Relaxed structures: Fm-3m Rb2O(110) on P42/mnm SnO2(110)

2 cells of Rb2O(110) on 3 of SnO2(110), with [001] along [1-10]; the film is strained by +1.4% and +0.2% in the plane and −0.9% along its normal. The learned potential PET-MAD placed the film on the substrate, for up to three pairs of terminations. DFT then relaxed up to 6 Å on each side of the interface, with the rest of the substrate held and the rest of the film rigid, and the same atoms of each slab alone.

The interface (88 O, 32 Rb and 36 Sn atoms), relaxed in r2SCAN+rVV10:
156
Lattice="0 6.7203 0 -9.6145 0 0 0 0 51.2" pbc="T T F"
O -6.411 0 6.824
O -3.206 0 6.824
O -0.001 0 6.824
O -8.012 2.111 7.997
O -4.807 2.111 7.997
O -1.602 2.111 7.997
O -8.013 4.6 7.994
O -4.808 4.6 7.994
O -1.603 4.6 7.994
Sn -8.012 6.716 7.989
Sn -4.808 6.716 7.989
Sn -1.603 6.716 7.989
Sn -6.411 3.356 8.259
Sn -3.206 3.356 8.259
Sn -0.001 3.356 8.259
O -9.613 6.716 9.437
O -6.408 6.716 9.437
O -3.203 6.716 9.437
O -6.41 3.359 10.252
O -3.205 3.359 10.252
O -0.001 3.359 10.252
O -8.012 1.313 11.53
O -4.807 1.313 11.53
O -1.602 1.313 11.53
O -8.012 5.403 11.531
O -4.807 5.403 11.531
O -1.603 5.403 11.531
Sn -6.41 6.718 11.483
Sn -3.205 6.718 11.483
Sn 0 6.718 11.483
Sn -8.012 3.358 11.572
Sn -4.808 3.358 11.572
Sn -1.603 3.358 11.572
O -6.41 3.36 12.829
O -3.205 3.36 12.829
O 0 3.36 12.829
O -6.41 0 13.577
O -3.205 0 13.577
O 0 0 13.577
Sn -8.012 0 14.883
Sn -4.807 0 14.883
Sn -1.602 0 14.883
O -8.012 2.054 14.883
O -4.807 2.054 14.883
O -1.602 2.054 14.883
Sn -6.41 3.36 14.883
Sn -3.205 3.36 14.883
Sn 0 3.36 14.883
O -8.012 4.666 14.883
O -4.807 4.666 14.883
O -1.602 4.666 14.883
O -6.41 0 16.189
O -3.205 0 16.189
O 0 0 16.189
O -6.41 3.36 16.937
O -3.205 3.36 16.937
O 0 3.36 16.937
Sn -6.41 0 18.243
Sn -3.205 0 18.243
Sn 0 0 18.243
O -8.012 1.306 18.243
O -4.807 1.306 18.243
O -1.602 1.306 18.243
Sn -8.012 3.36 18.243
Sn -4.807 3.36 18.243
Sn -1.602 3.36 18.243
O -8.012 5.414 18.243
O -4.807 5.414 18.243
O -1.602 5.414 18.243
O -6.41 3.36 19.549
O -3.205 3.36 19.549
O 0 3.36 19.549
O -6.41 0 20.297
O -3.205 0 20.297
O 0 0 20.297
O -8.014 2.043 21.606
O -4.809 2.045 21.592
O -1.598 2.047 21.594
Sn -3.206 3.35 21.587
Sn -6.407 3.351 21.599
Sn -0.001 3.353 21.592
O -8.012 4.663 21.619
O -4.808 4.658 21.596
O -1.6 4.66 21.605
Sn -4.848 6.711 21.563
Sn -1.562 6.714 21.553
Sn -8.007 6.714 21.716
O -3.197 6.715 22.766
O -6.378 6.71 23.001
O -0.031 6.711 23.006
O -6.402 3.328 23.64
O -3.208 3.332 23.629
O -0.009 3.331 23.636
Sn -3.209 6.654 24.683
Sn -8.013 3.342 24.941
Sn -1.615 3.313 24.935
O -4.734 5.38 24.941
O -4.704 1.252 25.04
O -1.702 1.254 25.028
Sn -4.812 3.319 24.974
O -7.981 1.275 25.08
O -8.01 5.404 25.101
O -1.676 5.396 25.065
Sn -0.015 0.002 25.182
Sn -6.347 6.674 25.22
O -0.032 3.345 26.262
O -6.399 3.36 26.268
O -3.229 3.362 26.276
O -0.243 0.019 27.175
O -6.03 6.596 27.204
Rb -2.889 1.226 27.748
Rb -7.869 1.724 27.882
Rb -1.764 4.698 27.897
Rb -7.998 4.978 27.97
Rb -4.971 4.127 28.548
Rb -0.449 0.963 30.12
O -2.65 2.728 30.102
Rb -5.378 1.054 30.215
O -7.782 2.853 30.387
Rb -0.398 4.18 30.676
Rb -7.646 1.34 32.588
Rb -2.839 1.34 32.588
Rb -7.646 4.7 32.588
Rb -2.839 4.7 32.588
O -5.243 6.38 32.588
O -0.436 6.38 32.588
Rb -5.243 1.34 34.937
Rb -0.436 1.34 34.937
O -7.646 3.02 34.937
O -2.839 3.02 34.937
Rb -5.243 4.7 34.937
Rb -0.436 4.7 34.937
Rb -7.646 1.34 37.286
Rb -2.839 1.34 37.286
Rb -7.646 4.7 37.286
Rb -2.839 4.7 37.286
O -5.243 6.38 37.286
O -0.436 6.38 37.286
Rb -5.243 1.34 39.634
Rb -0.436 1.34 39.634
O -7.646 3.02 39.634
O -2.839 3.02 39.634
Rb -5.243 4.7 39.634
Rb -0.436 4.7 39.634
Rb -7.646 1.319 41.981
Rb -2.839 1.319 41.981
Rb -7.65 4.719 41.986
Rb -2.842 4.719 41.986
O -5.248 6.38 42.165
O -0.441 6.38 42.165
O -7.656 3.018 44.099
O -2.849 3.018 44.099
Rb -5.238 1.418 44.457
Rb -0.431 1.418 44.457
Rb -5.247 4.63 44.457
Rb -0.44 4.63 44.457

The strained slab of Fm-3m Rb2O(110) alone (16 O and 32 Rb atoms), relaxed in r2SCAN+rVV10:
48
Lattice="0 6.7203 0 -9.6145 0 0 0 0 30.24" pbc="T T F"
Rb -7.579 0.987 6.838
Rb -2.807 0.979 6.828
Rb -7.606 4.497 6.829
Rb -2.763 4.489 6.838
O -5.19 6.107 7.154
O -0.383 6.081 7.153
O -7.591 2.735 9.104
O -2.783 2.733 9.105
Rb -5.186 1.079 9.279
Rb -0.385 1.071 9.262
Rb -5.188 4.391 9.26
Rb -0.375 4.383 9.279
Rb -7.59 1.054 11.603
Rb -2.783 1.054 11.603
Rb -7.59 4.414 11.603
Rb -2.783 4.414 11.603
O -5.186 6.094 11.603
O -0.379 6.094 11.603
Rb -5.186 1.054 13.952
Rb -0.379 1.054 13.952
O -7.59 2.734 13.952
O -2.783 2.734 13.952
Rb -5.186 4.414 13.952
Rb -0.379 4.414 13.952
Rb -7.59 1.054 16.3
Rb -2.783 1.054 16.3
Rb -7.59 4.414 16.3
Rb -2.783 4.414 16.3
O -5.186 6.094 16.3
O -0.379 6.094 16.3
Rb -5.186 1.054 18.649
Rb -0.379 1.054 18.649
O -7.59 2.734 18.649
O -2.783 2.734 18.649
Rb -5.186 4.414 18.649
Rb -0.379 4.414 18.649
Rb -7.589 1.034 20.996
Rb -2.782 1.034 20.996
Rb -7.593 4.434 21.001
Rb -2.785 4.434 21.001
O -5.191 6.095 21.18
O -0.384 6.095 21.18
O -7.599 2.732 23.114
O -2.792 2.732 23.114
Rb -5.181 1.132 23.472
Rb -0.374 1.132 23.472
Rb -5.191 4.345 23.472
Rb -0.383 4.345 23.472
